Relaxed crystal structures

Mg4CdS5 (R3m), relaxed in r2SCAN+rVV10:
{"group": "R3m", "cell": {"a": 4.022, "c": 49.273}, "sites": [["Mg", "3a", 0, 0, 0], ["Mg", "3a", 0, 0, 0.2018], ["Mg", "3a", 0, 0, 0.3992], ["Mg", "3a", 0, 0, 0.6008], ["Cd", "3a", 0, 0, 0.7997], ["S", "3a", 0, 0, 0.1524], ["S", "3a", 0, 0, 0.3495], ["S", "3a", 0, 0, 0.5512], ["S", "3a", 0, 0, 0.7483], ["S", "3a", 0, 0, 0.9504]]}
